Relaxed point defects in HfSi5N8 (C2/m)

Each is one defect in a periodic cell, named by the atoms that it adds and removes. Nearby atoms may have rearranged, and its site needn't be the most stable one. Unless it was free, the lattice is the bulk crystal's, which may come from another functional.

Si in place of one N atom (Hf8N63Si41, charge +3), loosely relaxed in r2SCAN:
112
Lattice="0.0837 5.9108 -7.6993 -0.0837 5.9108 7.6993 13.6654 1.4777 0.003" pbc="T T T"
N 1.396 7.405 -5.87
N 5.798 5.922 -5.791
Hf 13.502 7.436 -5.767
Si 7.516 5.92 -5.57
N 8 7.397 -4.761
Si 4.804 5.93 -4.38
N 3.85 7.398 -4.36
Si 4.794 8.88 -4.39
N 3.856 4.443 -4.345
Si 2.172 4.474 -4.277
Si 2.152 7.422 -4.287
N 12.223 7.389 -4.136
N 1.504 5.934 -3.638
N 1.551 8.885 -3.588
Si 11.61 5.937 -3.398
Si 11.611 8.869 -3.425
Si 8.946 4.446 -3.306
N 9.906 5.92 -3.33
Si 8.953 7.399 -3.316
N 9.908 8.877 -3.343
N 5.759 2.968 -2.936
N 5.755 5.923 -2.936
N 5.745 8.877 -2.942
Si 6.225 4.446 -2.113
Si 6.219 7.402 -2.12
Si 6.208 10.354 -2.131
Hf 0.368 2.963 -1.867
N 7.95 4.443 -1.9
Hf 0.348 5.899 -1.892
N 7.945 7.405 -1.911
Hf 0.323 8.869 -1.907
N 7.937 10.352 -1.931
N 12.346 2.99 -1.822
N 12.352 5.902 -1.84
N 12.348 8.848 -1.826
N 1.289 1.484 -0.891
N 1.298 4.436 -0.893
N 1.188 7.39 -0.825
N 1.165 10.347 -0.81
N 5.509 1.492 -0.528
N 5.509 4.443 -0.528
N 5.512 7.4 -0.529
N 10.347 7.396 -0.458
Si 11.284 8.846 -0.491
N 10.327 10.343 -0.455
N 5.517 10.356 -0.53
N 10.343 1.499 -0.418
Si 11.298 2.975 -0.409
N 10.354 4.441 -0.423
Si 11.286 5.914 -0.442
Si 11.28 11.867 -0.41
Si 8.591 1.493 -0.295
Si 8.609 4.443 -0.292
Si 8.599 7.395 -0.304
Si 8.537 10.355 -0.323
Si 5.059 2.969 0.305
Si 5.065 5.92 0.299
Si 5.061 8.876 0.294
Si 5.063 11.836 0.297
Si 2.384 1.495 0.409
Si 2.373 4.445 0.431
N 3.321 5.92 0.43
Si 2.394 7.385 0.374
N 3.31 8.877 0.405
Si 2.394 10.363 0.362
N 3.319 11.833 0.419
N 3.316 2.969 0.462
N 8.155 2.966 0.532
N 8.162 5.924 0.53
N 8.162 8.88 0.536
N 8.149 11.826 0.529
N 12.42 2.902 0.876
N 12.392 5.98 0.859
N 12.167 9.117 1.039
Si 10.893 10.348 1.676
N 1.287 4.468 1.83
N 1.355 7.36 1.823
N 1.349 10.393 1.807
N 5.722 2.966 1.911
Hf 13.31 4.459 1.865
N 5.723 5.926 1.907
Hf 13.293 7.422 1.891
N 5.713 8.878 1.906
Hf 0.004 8.865 2.048
Si 7.441 2.965 2.119
Si 7.444 5.923 2.116
Si 7.432 8.877 2.129
N 7.916 4.444 2.932
N 7.914 7.4 2.939
N 7.877 10.354 2.965
N 3.763 4.448 3.328
Si 4.72 5.916 3.312
Si 4.726 8.878 3.321
Si 2.058 4.444 3.406
Si 2.094 7.361 3.432
N 3.778 7.404 3.351
N 12.119 10.36 3.517
N 12.173 4.445 3.634
N 12.165 7.388 3.634
N 1.369 8.875 3.986
N 1.459 5.916 4.113
Si 11.523 5.911 4.32
Si 11.528 8.862 4.322
Si 8.871 4.442 4.367
N 9.822 5.918 4.359
Si 8.869 7.395 4.382
N 9.824 8.877 4.353
N 5.668 5.924 4.759
Si 6.138 7.4 5.583
Hf 0.246 5.93 5.81
N 7.866 7.396 5.79
N 12.254 5.914 5.925

Si in place of one N atom (Hf8N63Si41, charge +5), loosely relaxed in r2SCAN:
112
Lattice="0.0837 5.9108 -7.6993 -0.0837 5.9108 7.6993 13.6654 1.4777 0.003" pbc="T T T"
Hf 13.409 7.338 -6.071
N 1.34 7.34 -5.815
N 5.804 5.919 -5.729
Si 7.516 5.942 -5.506
N 8.006 7.419 -4.709
N 12.158 7.403 -4.398
N 3.883 4.418 -4.276
Si 4.801 5.929 -4.32
N 3.835 7.397 -4.334
Si 4.792 8.87 -4.344
Si 2.124 7.399 -4.217
Si 2.212 4.484 -4.134
Si 11.571 5.97 -3.59
Si 11.62 8.873 -3.606
N 1.614 5.931 -3.459
N 1.528 8.861 -3.464
Si 8.944 4.464 -3.269
N 9.892 5.943 -3.325
Si 8.947 7.408 -3.264
N 9.929 8.875 -3.279
N 5.773 2.956 -2.882
N 5.761 5.922 -2.883
N 5.753 8.875 -2.89
N 12.372 2.981 -2.097
Si 6.222 4.44 -2.063
N 12.388 5.9 -2.066
Si 6.221 7.398 -2.066
Si 6.209 10.342 -2.069
N 12.387 8.904 -1.997
N 7.95 4.449 -1.868
N 7.951 7.416 -1.859
Hf 0.399 2.968 -1.779
Hf 0.396 5.886 -1.843
N 7.964 10.352 -1.847
Hf 0.38 8.865 -1.738
Si 10.823 11.911 -1.353
N 1.343 1.5 -0.836
N 1.361 4.433 -0.849
Si 11.302 2.979 -0.662
N 1.148 7.345 -0.654
N 10.379 4.45 -0.554
Si 11.312 5.914 -0.647
Si 11.336 8.857 -0.628
N 5.514 1.481 -0.461
N 5.528 4.428 -0.471
N 5.53 7.393 -0.469
N 10.398 7.418 -0.53
N 5.555 10.347 -0.456
N 0.962 10.399 -0.497
N 10.391 10.448 -0.361
Si 8.57 1.531 -0.253
Si 8.64 4.46 -0.279
Si 8.641 7.403 -0.274
Si 8.504 10.367 -0.216
Si 5.077 2.961 0.372
Si 5.099 5.906 0.354
N 3.312 8.876 0.439
Si 5.081 8.867 0.352
Si 5.074 11.825 0.362
Si 2.406 1.48 0.497
Si 2.412 4.425 0.499
N 3.36 5.898 0.498
Si 2.445 7.354 0.46
Si 2.397 10.364 0.496
N 3.328 11.812 0.475
N 3.336 2.949 0.561
N 12.494 2.869 0.556
N 8.219 2.996 0.593
N 8.236 5.934 0.58
N 12.516 5.939 0.565
N 8.234 8.877 0.608
N 8.19 11.861 0.606
N 12.296 9.2 0.824
Si 11.479 10.693 1.26
Hf 13.31 7.419 1.623
Hf 13.319 4.411 1.677
N 1.264 4.438 1.879
N 1.434 7.269 1.931
N 5.753 2.977 1.971
N 5.755 5.911 1.964
N 5.742 8.858 1.962
N 1.409 10.405 1.966
Si 7.468 2.983 2.172
Si 7.473 5.923 2.153
Hf 0.198 8.817 2.164
Si 7.462 8.87 2.184
N 7.979 4.469 2.989
N 7.962 7.377 2.989
N 7.928 10.362 2.975
N 11.812 10.383 3.145
N 12.015 7.408 3.246
N 12.006 4.426 3.279
N 3.747 4.431 3.364
Si 4.729 5.888 3.361
N 3.8 7.388 3.424
Si 4.749 8.862 3.376
Si 2.031 4.407 3.475
Si 2.126 7.294 3.559
Si 11.619 5.914 4
N 1.347 8.842 4.067
Si 11.465 8.856 4.065
N 1.488 5.862 4.26
Si 8.863 4.397 4.444
N 9.793 8.878 4.375
Si 8.823 7.443 4.464
N 9.907 5.913 4.665
N 5.671 5.901 4.817
N 12.29 5.917 5.642
Si 6.102 7.386 5.64
N 7.829 7.389 5.849
Hf 0.268 5.961 5.904
N 10.231 7.432 7.091

Si in place of one N atom (Hf8N63Si41, charge -1), loosely relaxed in r2SCAN:
112
Lattice="0.0837 5.9108 -7.6993 -0.0837 5.9108 7.6993 13.6654 1.4777 0.003" pbc="T T T"
N 1.435 7.39 -5.865
N 5.76 5.919 -5.843
Hf 13.477 7.393 -5.764
Si 7.47 5.911 -5.584
N 7.771 7.461 -4.752
Si 10.091 5.91 -4.517
N 3.899 4.428 -4.391
Si 4.798 5.915 -4.416
N 3.871 7.398 -4.374
Si 4.785 8.877 -4.416
Si 2.198 4.43 -4.274
Si 2.163 7.384 -4.282
N 12.57 4.334 -3.872
N 12.571 7.482 -3.872
N 1.658 2.961 -3.558
N 1.661 5.901 -3.559
N 1.544 8.863 -3.602
Si 8.948 4.363 -3.419
Si 8.95 7.455 -3.42
N 9.926 8.936 -3.386
Si 11.842 5.909 -3.317
Si 11.652 8.873 -3.302
N 5.76 2.942 -2.975
N 5.769 5.912 -2.979
N 5.757 8.876 -2.975
Si 6.243 4.43 -2.17
Si 6.245 7.39 -2.169
Si 6.227 10.344 -2.148
N 7.967 4.414 -1.951
N 7.969 7.405 -1.951
Hf 0.339 2.938 -1.906
Hf 0.34 5.924 -1.908
Hf 0.291 8.869 -1.894
N 7.95 10.347 -1.932
N 12.299 2.941 -1.699
N 12.369 5.908 -1.688
N 12.302 8.877 -1.699
N 12.286 11.818 -1.711
N 1.224 1.45 -0.87
N 1.252 4.433 -0.893
N 1.231 7.409 -0.871
N 1.221 10.343 -0.875
N 5.484 1.479 -0.575
N 5.493 4.434 -0.592
N 5.495 7.383 -0.592
N 5.487 10.341 -0.573
N 10.336 4.436 -0.369
N 10.338 7.382 -0.37
Si 8.585 1.474 -0.301
N 10.317 1.474 -0.344
Si 11.281 2.95 -0.302
Si 8.605 4.431 -0.334
Si 11.299 5.909 -0.317
Si 8.607 7.386 -0.335
Si 11.282 8.868 -0.303
Si 8.587 10.344 -0.301
N 10.318 10.344 -0.345
Si 11.279 11.82 -0.293
Si 5.012 2.965 0.239
Si 5.036 5.908 0.249
Si 5.017 8.853 0.238
Si 5.025 11.821 0.257
Si 2.344 1.475 0.398
N 3.29 2.953 0.388
Si 2.34 4.434 0.395
N 3.307 5.91 0.404
Si 2.348 7.385 0.4
N 3.295 8.865 0.383
Si 2.347 10.343 0.394
N 3.298 11.82 0.39
N 8.106 2.964 0.496
N 8.116 5.909 0.481
N 8.111 8.854 0.496
N 8.075 11.819 0.503
N 12.344 2.954 1.025
N 12.352 5.909 1.019
N 12.345 8.865 1.024
N 12.395 11.819 0.992
N 5.656 3.013 1.845
N 1.334 4.433 1.824
N 1.352 7.383 1.834
N 5.665 8.804 1.84
N 1.372 10.341 1.842
N 5.707 5.904 1.863
Hf 13.393 10.335 1.937
Hf 13.336 4.428 1.979
Hf 13.336 7.389 1.98
Si 7.363 2.986 2.071
Si 7.425 5.908 2.076
Si 7.369 8.832 2.07
N 7.885 4.443 2.909
N 7.886 7.374 2.908
N 7.685 10.27 2.947
N 3.765 4.438 3.338
Si 4.711 5.904 3.281
N 3.783 7.372 3.327
Si 4.712 8.852 3.28
Si 2.053 4.434 3.406
Si 2.076 7.389 3.419
N 12.215 4.45 3.757
N 12.212 7.366 3.758
N 1.453 5.912 4.097
Si 8.874 4.451 4.348
N 9.816 5.908 4.323
Si 8.873 7.365 4.348
N 9.84 8.793 4.314
Si 11.529 5.908 4.394
Si 11.566 8.856 4.397
N 5.683 5.907 4.723
Si 6.142 7.384 5.55
Hf 0.2 5.903 5.804
N 7.866 7.379 5.768

Si in place of one N atom (Hf8N63Si41, charge -3), loosely relaxed in r2SCAN:
112
Lattice="0.0837 5.9108 -7.6993 -0.0837 5.9108 7.6993 13.6654 1.4777 0.003" pbc="T T T"
N 1.429 7.403 -5.9
N 5.79 5.918 -5.814
Hf 13.511 7.327 -5.636
Si 7.522 5.911 -5.549
N 7.799 7.464 -4.716
Si 10.194 5.909 -4.504
N 3.898 4.431 -4.369
Si 4.8 5.915 -4.402
N 3.876 7.402 -4.376
Si 4.779 8.879 -4.408
Si 2.175 4.431 -4.297
Si 2.156 7.404 -4.326
N 12.556 7.734 -3.859
N 1.656 5.927 -3.631
Si 12.188 5.908 -3.587
N 1.524 8.87 -3.639
Si 9 4.373 -3.393
Si 9.003 7.446 -3.394
N 9.895 8.964 -3.346
Si 11.62 8.977 -3.251
N 5.749 2.939 -2.957
N 5.771 5.914 -2.96
N 5.745 8.878 -2.957
Si 6.254 4.428 -2.157
Si 6.259 7.392 -2.156
Si 6.209 10.344 -2.124
Hf 0.294 2.953 -1.993
Hf 0.292 5.91 -1.996
N 7.973 4.412 -1.937
N 7.976 7.409 -1.938
Hf 0.289 8.865 -1.9
N 7.922 10.35 -1.903
N 12.354 5.908 -1.812
N 12.283 2.885 -1.653
N 12.284 8.933 -1.653
N 12.275 11.819 -1.697
N 1.293 4.433 -0.996
N 1.248 1.465 -0.929
N 1.247 7.393 -0.93
N 1.258 10.344 -0.921
N 5.501 4.434 -0.581
N 5.51 7.381 -0.578
N 5.488 1.482 -0.549
N 5.488 10.34 -0.546
N 10.344 4.43 -0.386
Si 11.322 5.909 -0.419
N 10.345 7.387 -0.386
Si 8.586 1.47 -0.28
N 10.303 1.465 -0.321
Si 11.29 2.931 -0.254
Si 8.622 4.431 -0.324
Si 8.624 7.387 -0.324
Si 11.291 8.887 -0.255
Si 8.587 10.348 -0.279
N 10.303 10.353 -0.322
Si 11.295 11.82 -0.265
Si 5.002 2.969 0.253
Si 2.307 4.434 0.337
Si 5.022 5.907 0.251
Si 5.015 8.847 0.254
Si 5.034 11.825 0.29
Si 2.326 1.481 0.366
N 3.288 2.958 0.377
N 3.303 5.907 0.384
Si 2.324 7.378 0.364
N 3.301 8.851 0.363
Si 2.361 10.344 0.364
N 3.313 11.83 0.38
N 8.115 2.967 0.52
N 8.125 5.909 0.497
N 8.118 8.851 0.521
N 8.058 11.819 0.515
N 12.38 5.909 0.927
N 12.405 11.821 0.986
N 12.316 2.925 1.08
N 12.315 8.894 1.08
N 1.319 4.433 1.775
N 1.343 7.369 1.798
N 1.431 10.341 1.803
N 5.663 3.009 1.858
N 5.699 5.9 1.866
N 5.668 8.812 1.857
Hf 13.289 4.41 1.969
Hf 13.287 7.407 1.97
Si 7.371 2.98 2.093
Si 7.417 5.908 2.082
Si 7.373 8.839 2.095
Hf 13.426 10.402 2.062
N 7.865 4.448 2.929
N 7.864 7.368 2.929
N 7.712 10.267 2.984
N 3.753 4.436 3.332
Si 4.7 5.899 3.285
N 3.784 7.366 3.322
Si 4.701 8.854 3.293
Si 2.023 4.433 3.354
Si 2.065 7.368 3.374
N 12.163 4.512 3.75
N 12.16 7.307 3.75
N 12.472 9.995 3.841
N 1.432 5.903 4.059
N 1.571 8.845 4.069
Si 8.842 4.457 4.379
N 9.771 5.909 4.366
Si 11.494 5.909 4.428
Si 8.842 7.359 4.379
N 9.809 8.765 4.355
Si 11.534 8.753 4.449
N 5.661 5.905 4.74
Si 6.124 7.382 5.573
Hf 0.201 5.908 5.8
N 7.838 7.375 5.796

Si in place of one N atom (Hf8N63Si41, charge +2, atomic moments summing to 0.7 μB), loosely relaxed in r2SCAN:
112
Lattice="0.0837 5.9108 -7.6993 -0.0837 5.9108 7.6993 13.6654 1.4777 0.003" pbc="T T T"
N 1.442 7.431 -5.897
N 5.801 5.923 -5.787
Hf 13.532 7.422 -5.669
Si 7.517 5.914 -5.567
N 7.998 7.393 -4.757
Si 4.805 5.931 -4.373
Si 4.791 8.886 -4.386
N 3.861 4.449 -4.325
Si 2.168 4.474 -4.32
Si 2.157 7.432 -4.315
N 3.859 7.401 -4.349
N 12.205 7.395 -4.079
N 1.487 5.943 -3.677
N 1.544 8.894 -3.616
Si 11.605 5.929 -3.382
Si 11.605 8.876 -3.403
Si 8.944 4.439 -3.298
N 9.897 5.915 -3.325
Si 8.954 7.396 -3.312
N 9.898 8.877 -3.338
N 5.764 2.97 -2.932
N 5.763 5.925 -2.932
N 5.743 8.88 -2.938
Si 6.23 4.448 -2.107
Si 6.222 7.405 -2.117
Si 6.204 10.359 -2.129
Hf 0.379 2.964 -1.873
N 7.953 4.44 -1.889
Hf 0.338 5.898 -1.916
N 7.945 7.405 -1.908
Hf 0.329 8.869 -1.92
N 7.928 10.352 -1.933
N 12.345 2.989 -1.813
N 12.35 5.886 -1.827
N 12.345 8.851 -1.81
N 1.315 1.483 -0.923
N 1.312 4.447 -0.923
N 1.211 7.385 -0.871
N 1.196 10.346 -0.848
N 5.528 1.5 -0.521
N 5.518 4.45 -0.523
N 5.526 7.401 -0.525
N 10.343 7.373 -0.457
Si 11.27 8.832 -0.486
N 10.304 10.319 -0.491
N 5.533 10.359 -0.524
N 10.346 1.484 -0.404
Si 11.316 2.955 -0.384
N 10.364 4.427 -0.4
Si 11.305 5.901 -0.415
Si 11.275 11.833 -0.368
Si 8.601 1.483 -0.288
Si 8.621 4.434 -0.282
Si 8.601 7.384 -0.3
Si 8.534 10.343 -0.327
Si 5.063 2.976 0.305
Si 5.061 5.927 0.3
Si 5.063 8.877 0.293
Si 2.41 10.368 0.35
Si 5.072 11.842 0.296
Si 2.397 1.498 0.389
N 3.327 2.98 0.44
Si 2.375 4.453 0.408
N 3.323 5.929 0.421
Si 2.384 7.399 0.365
N 3.326 8.877 0.373
N 3.341 11.842 0.386
N 8.157 2.958 0.539
N 8.161 5.916 0.537
N 8.151 8.869 0.537
N 8.148 11.816 0.533
N 12.435 2.876 0.894
N 12.414 5.98 0.878
N 12.135 9.081 1.038
Si 10.848 10.305 1.681
N 1.3 4.472 1.805
N 1.352 7.4 1.788
N 1.419 10.4 1.772
N 5.722 2.97 1.914
Hf 13.327 4.437 1.872
N 5.717 5.931 1.912
Hf 13.322 7.452 1.91
N 5.709 8.878 1.911
Hf 13.567 10.419 2.014
Si 7.44 2.961 2.123
Si 7.438 5.919 2.12
Si 7.427 8.873 2.133
N 7.911 4.442 2.936
N 7.91 7.396 2.945
N 7.869 10.348 2.974
N 3.76 4.455 3.334
Si 4.706 5.928 3.315
Si 4.718 8.882 3.328
Si 2.049 4.457 3.382
Si 2.064 7.393 3.386
N 3.763 7.414 3.356
N 12.062 10.347 3.52
N 12.173 4.446 3.651
N 12.161 7.385 3.651
N 1.353 8.896 3.981
N 1.425 5.934 4.063
Si 11.526 5.91 4.34
Si 11.518 8.854 4.336
Si 8.87 4.442 4.372
N 9.819 5.915 4.363
Si 8.868 7.388 4.39
N 9.812 8.868 4.371
N 5.661 5.93 4.762
Si 6.141 7.403 5.588
Hf 0.245 5.935 5.803
N 7.867 7.388 5.798
N 12.25 5.911 5.951

Si in place of one N atom (Hf8N63Si41, charge +4, atomic moments summing to 0.6 μB), loosely relaxed in r2SCAN:
112
Lattice="0.0837 5.9108 -7.6993 -0.0837 5.9108 7.6993 13.6654 1.4777 0.003" pbc="T T T"
Hf 13.382 7.319 -6.015
N 5.811 5.919 -5.761
N 1.343 7.337 -5.785
Si 7.528 5.933 -5.551
N 8.017 7.409 -4.744
N 3.846 7.395 -4.356
Si 4.796 8.869 -4.372
N 3.902 4.422 -4.305
Si 4.813 5.929 -4.349
N 12.208 7.4 -4.3
Si 2.137 7.397 -4.198
Si 2.232 4.481 -4.127
N 1.49 2.934 -3.602
Si 11.63 8.876 -3.56
Si 11.608 5.961 -3.513
N 1.659 5.928 -3.424
N 1.554 8.86 -3.432
Si 8.957 4.463 -3.298
N 9.913 5.936 -3.334
Si 8.96 7.401 -3.296
N 9.927 8.872 -3.316
N 5.777 2.956 -2.909
N 5.769 5.921 -2.908
N 5.751 8.869 -2.917
Si 6.229 4.438 -2.09
Si 6.226 7.397 -2.093
Si 6.195 10.342 -2.1
N 12.378 2.956 -2.021
N 12.392 5.913 -1.981
N 12.386 8.907 -1.954
N 7.956 4.445 -1.895
N 7.957 7.411 -1.891
N 7.936 10.351 -1.895
Hf 0.391 2.961 -1.792
Hf 0.39 5.897 -1.841
Hf 0.364 8.861 -1.722
Si 10.81 11.884 -1.371
N 1.307 1.506 -0.798
N 1.321 4.429 -0.818
Si 11.297 2.96 -0.612
Si 11.307 5.922 -0.587
N 1.12 7.337 -0.625
Si 11.309 8.906 -0.591
N 5.5 1.48 -0.494
N 5.517 4.428 -0.501
N 10.381 4.446 -0.54
N 5.516 7.392 -0.5
N 10.396 7.428 -0.518
N 5.522 10.345 -0.493
N 0.964 10.391 -0.489
N 10.336 10.419 -0.54
Si 8.569 1.519 -0.287
Si 8.642 4.456 -0.304
Si 8.644 7.406 -0.301
Si 8.532 10.362 -0.281
Si 5.067 2.96 0.347
Si 5.085 5.906 0.329
Si 5.066 8.865 0.326
Si 5.063 11.824 0.335
N 3.297 8.872 0.449
Si 2.389 1.479 0.519
Si 2.392 4.425 0.515
N 3.347 5.897 0.495
N 8.225 5.932 0.546
Si 2.419 7.351 0.49
Si 2.38 10.364 0.524
N 3.317 11.813 0.478
N 3.326 2.95 0.555
N 12.45 2.856 0.637
N 8.208 2.987 0.557
N 12.479 5.937 0.647
N 8.221 8.882 0.563
N 8.169 11.849 0.55
N 12.23 9.243 0.89
Si 11.36 10.736 1.438
Hf 13.293 7.462 1.618
Hf 13.322 4.405 1.712
N 5.755 2.974 1.942
N 1.26 4.439 1.904
N 5.757 5.91 1.934
N 5.746 8.858 1.929
N 1.417 7.278 1.952
N 1.402 10.408 1.992
Si 7.473 2.976 2.141
Si 7.477 5.923 2.124
Si 7.469 8.877 2.143
Hf 0.153 8.837 2.214
N 7.983 4.466 2.954
N 7.968 7.384 2.954
N 7.927 10.361 2.952
N 3.756 4.429 3.341
N 12.034 4.424 3.324
Si 4.731 5.889 3.331
N 12.069 7.421 3.296
Si 4.757 8.862 3.346
N 11.986 10.376 3.336
N 3.812 7.389 3.389
Si 2.039 4.41 3.491
Si 2.137 7.302 3.559
Si 11.641 5.922 4.012
Si 11.508 8.858 4.131
N 1.533 5.869 4.292
N 9.816 8.885 4.349
Si 8.864 4.398 4.417
Si 8.84 7.449 4.427
N 9.909 5.927 4.616
N 5.666 5.904 4.788
Si 6.106 7.385 5.61
N 12.292 5.92 5.653
N 7.833 7.392 5.809
Hf 0.278 5.948 5.915
N 10.224 7.415 7.07
